Relaxed point defects in Mg5Zn2O7 (Cmc21)

Each is one defect in a periodic cell, named by the atoms that it adds and removes. Nearby atoms may have rearranged, and its site needn't be the most stable one. Unless it was free, the lattice is the bulk crystal's, which may come from another functional.

Ga in place of one Mg atom (GaMg39O56Zn16, charge +1), loosely relaxed in r2SCAN:
112
Lattice="0 -11.3033 0 0 -5.6517 -10.2419 11.4226 -2.8258 0" pbc="T T T"
Mg 4.901 -17.916 -10.23
Mg 0.007 -15.069 -10.237
Zn 3.239 -15.058 -10.239
Ga 6.533 -15.078 -10.23
Mg 4.876 -12.254 -10.231
Zn 8.195 -12.24 -10.24
Mg 0.004 -9.41 -10.238
Mg 6.526 -9.43 -10.225
O 6.509 -15.055 -8.354
O 0.002 -15.073 -8.259
O 3.275 -15.078 -8.26
O 9.796 -15.059 -8.274
O 8.153 -12.261 -8.259
O 1.614 -12.234 -8.271
O 4.914 -12.242 -8.266
O 11.42 -12.248 -8.258
O 3.269 -9.425 -8.254
O 9.806 -9.407 -8.265
O 1.619 -6.583 -8.264
O 4.916 -6.572 -8.266
O 8.154 -6.594 -8.257
O 6.514 -9.406 -8.249
Mg 4.879 -16.017 -7.664
Zn 8.193 -16.022 -7.673
Mg 0.001 -13.195 -7.678
Zn 3.252 -13.174 -7.684
Mg 6.529 -13.164 -7.663
Mg 9.792 -13.178 -7.676
Mg 1.635 -10.352 -7.684
Mg 4.89 -10.359 -7.672
Zn 8.167 -10.351 -7.686
Mg 0.001 -7.545 -7.674
Zn 3.261 -7.53 -7.686
Mg 6.528 -7.529 -7.664
Mg 9.792 -7.529 -7.679
Mg 1.636 -4.704 -7.681
O 8.147 -16 -5.701
O 11.417 -16.014 -5.701
O 3.266 -13.186 -5.693
O 6.512 -13.216 -5.702
O 9.807 -13.203 -5.699
O 1.616 -10.375 -5.703
O 4.908 -10.383 -5.693
O 8.16 -10.365 -5.687
O 0 -7.536 -5.694
O 3.273 -7.53 -5.688
O 6.517 -7.544 -5.689
O 9.807 -7.546 -5.699
O 1.622 -4.722 -5.705
O 4.923 -4.717 -5.705
Mg 6.53 -15.081 -5.082
Mg 9.788 -15.082 -5.117
Mg 1.632 -12.257 -5.124
Mg 4.89 -12.261 -5.108
Zn 8.165 -12.264 -5.128
Mg 0.002 -9.413 -5.114
Zn 3.257 -9.431 -5.131
Mg 6.529 -9.429 -5.131
Mg 9.791 -9.43 -5.123
Mg 1.637 -6.604 -5.124
Mg 4.894 -6.596 -5.108
Zn 8.168 -6.6 -5.125
Mg 0.006 -3.76 -5.116
Zn 3.261 -3.779 -5.126
O 9.805 -15.061 -3.139
O 8.155 -12.253 -3.119
O 1.615 -12.237 -3.145
O 4.91 -12.231 -3.126
O 0.002 -9.422 -3.132
O 3.271 -9.429 -3.12
O 6.517 -9.407 -3.145
O 9.8 -9.412 -3.132
O 1.614 -6.583 -3.142
O 4.914 -6.582 -3.125
O 8.157 -6.599 -3.12
O 0.002 -3.768 -3.137
O 3.27 -3.777 -3.13
O 6.514 -3.756 -3.119
Zn 3.253 -13.185 -2.572
Mg 9.792 -13.18 -2.566
Mg 1.635 -10.358 -2.569
Mg 4.9 -10.353 -2.586
Zn 8.159 -10.358 -2.626
Mg 0.003 -7.547 -2.558
Zn 3.255 -7.528 -2.577
Mg 6.533 -7.534 -2.586
Mg 9.795 -7.524 -2.568
Mg 1.636 -4.701 -2.566
Zn 8.166 -4.699 -2.565
Mg 0.001 -1.893 -2.554
Mg 6.527 -13.184 -2.548
Mg 4.891 -4.703 -2.544
O 6.515 -13.199 -0.573
O 9.8 -13.187 -0.582
O 1.636 -10.375 -0.584
O 11.406 -10.365 -0.575
O 5 -10.33 -0.562
O 8.075 -10.309 -0.552
O 6.508 -7.647 -0.562
O 3.266 -7.534 -0.574
O 9.802 -7.549 -0.587
O 1.618 -4.72 -0.585
O 4.916 -4.736 -0.571
O 8.148 -4.715 -0.564
O 11.42 -4.706 -0.574
O 3.276 -1.868 -0.571
Zn 8.157 -12.283 -0.001
Mg 9.789 -9.419 -0.004
Mg 1.628 -6.601 -0.008
Zn 3.26 -3.776 -0.008
Mg 9.786 -3.776 -0.002
Mg 1.636 -0.957 0.001
